Relaxed crystal structures

SiO2 (Pm), relaxed in PBE:
{"group": "Pm", "cell": {"a": 5.123, "b": 8.945, "c": 5.122, "beta": 89.99}, "sites": [["Si", "2c", 0, 0.25, 0], ["Si", "1a", 0.2752, 0, 0.3158], ["Si", "1a", 0.7825, 0, 0.6799], ["Si", "1b", 0.6861, 0.5, 0.277], ["Si", "1b", 0.3219, 0.5, 0.7844], ["O", "2c", 0.2268, 0.1477, 0.1356], ["O", "2c", 0.7688, 0.1492, 0.8646], ["O", "2c", 0.8655, 0.3519, 0.2284], ["O", "2c", 0.1366, 0.3512, 0.7703], ["O", "1a", 0.5646, 0, 0.4486], ["O", "1a", 0.0719, 0, 0.5554], ["O", "1b", 0.5535, 0.5, 0.5666], ["O", "1b", 0.4464, 0.5, 0.0738]]}

SiO2 (I222), relaxed in PBE:
{"group": "I222", "cell": {"a": 6.582, "b": 11.783, "c": 4.609}, "sites": [["Si", "2a", 0, 0, 0], ["Si", "8k", 0.2851, 0.1697, 0.3765], ["O", "8k", 0.1525, 0.0723, 0.2124], ["O", "8k", 0.1699, 0.2243, 0.6578], ["O", "4g", 0, 0.3807, 0]]}

SiO2 (Cmcm), relaxed in PBE:
{"group": "Cmcm", "cell": {"a": 5.189, "b": 7.597, "c": 5.791}, "sites": [["Si", "4a", 0, 0, 0], ["Si", "4c", 0, 0.3432, 0.25], ["O", "8f", 0, 0.2203, 0.0249], ["O", "8g", 0.2609, 0.4766, 0.25]]}
